Relaxed structures: R-3c Al2O3(01-12) on I-42d SiO2(001)

1 cell of Al2O3(01-12) on 1 of SiO2(001), with [01-1-1] along [100]; the film is strained by +2.9% and −4.5% in the plane and +0.8% along its normal. The learned potential PET-MAD placed the film on the substrate, for up to three pairs of terminations. DFT then relaxed up to 6 Å on each side of the interface, with the rest of the substrate held and the rest of the film rigid, and the same atoms of each slab alone.

The strained slab of R-3c Al2O3(01-12) alone (20 Al and 30 O atoms), relaxed in r2SCAN+rVV10:
50
Lattice="4.8856 0 0 0 4.8856 0 0 0 30.24" pbc="T T F"
O 4.339 0.67 7.093
O 1.896 1.575 7.093
Al 2.705 0.045 7.493
Al 0.262 2.2 7.493
O 3.777 3.305 8.007
O 1.335 3.826 8.007
Al 2.412 2.352 8.791
Al 4.855 4.778 8.791
O 3.093 0.636 9.237
O 0.65 1.609 9.237
O 2.345 3.085 10.518
O 4.788 4.045 10.518
Al 0.608 2.35 10.904
Al 3.05 4.78 10.904
O 1.69 0.862 11.63
O 4.133 1.383 11.631
Al 2.771 2.349 12.337
Al 0.329 4.782 12.338
O 1.032 3.08 12.685
O 3.474 4.051 12.683
O 0.247 0.637 14.042
O 2.687 1.606 14.04
Al 0.951 2.34 14.389
Al 3.393 4.791 14.388
O 4.471 3.304 15.113
O 2.03 3.828 15.113
Al 3.108 2.339 15.838
Al 0.665 4.792 15.837
O 3.811 0.637 16.185
O 1.368 1.608 16.184
O 3.026 3.079 17.543
O 0.581 4.049 17.541
Al 1.287 2.348 17.888
Al 3.73 4.783 17.89
O 2.365 0.861 18.613
O 4.809 1.385 18.613
Al 3.445 2.35 19.335
Al 1.003 4.78 19.335
O 1.707 3.085 19.713
O 4.149 4.045 19.712
O 0.958 0.637 20.999
O 3.401 1.61 20.999
Al 1.638 2.356 21.443
Al 4.08 4.777 21.442
O 0.276 3.305 22.235
O 2.717 3.827 22.233
Al 1.349 0.048 22.742
Al 3.792 2.199 22.742
O 4.603 0.67 23.145
O 2.16 1.577 23.146
